Relaxed structures: I4/mmm Rb2HgO2(001) on Fm-3m CaSe(100)

1 cell of Rb2HgO2(001) on 1 of CaSe(100), with [100] along [011]; the film is strained by +2.4% and +2.4% in the plane and −1.0% along its normal. The learned potential PET-MAD placed the film on the substrate, for up to three pairs of terminations. DFT then relaxed up to 6 Å on each side of the interface, with the rest of the substrate held and the rest of the film rigid, and the same atoms of each slab alone.

The interface (7 Ca, 3 Hg, 6 O, 6 Rb and 7 Se atoms), relaxed in r2SCAN+rVV10:
29
Lattice="4.1864 0 0 0 4.1864 0 0 0 53.76" pbc="T T F"
Se 2.094 2.092 7.382
Ca 0.001 4.185 7.494
Ca 2.094 2.093 10.348
Se 4.185 4.186 10.389
Ca 0 0 13.327
Se 2.093 2.093 13.327
Se 0 0 16.287
Ca 2.093 2.093 16.287
Ca 0 0 19.247
Se 2.093 2.093 19.247
Se 0.002 0.004 22.228
Ca 2.095 2.097 22.168
Se 2.096 2.1 25.059
Ca 0.003 0.007 25.26
O 0.004 0.01 27.899
Rb 2.097 2.103 28.079
Hg 0.003 0.01 29.87
O 0.002 0.01 31.839
Rb 2.096 2.103 32.208
Rb 0.003 0.01 34.57
O 2.096 2.104 34.936
Hg 2.096 2.103 36.919
O 2.096 2.104 38.903
Rb 0.003 0.01 39.27
Rb 2.096 2.103 41.631
O 0.003 0.01 41.997
Hg 0.006 0.016 43.965
O 0.01 0.022 45.935
Rb 2.101 2.11 46.371

The strained slab of I4/mmm Rb2HgO2(001) alone (3 Hg, 6 O and 6 Rb atoms), relaxed in r2SCAN+rVV10:
15
Lattice="4.1864 0 0 0 4.1864 0 0 0 32" pbc="T T F"
Rb 2.111 2.118 6.614
O 0.02 0.031 6.987
Hg 0.013 0.021 8.954
O 0.006 0.011 10.92
Rb 2.102 2.105 11.293
Rb 0.008 0.012 13.655
O 2.102 2.105 14.021
Hg 2.102 2.105 16.004
O 2.102 2.105 17.988
Rb 0.009 0.011 18.355
Rb 2.102 2.105 20.716
O 0.009 0.012 21.082
Hg 0.012 0.018 23.05
O 0.016 0.023 25.02
Rb 2.106 2.112 25.456
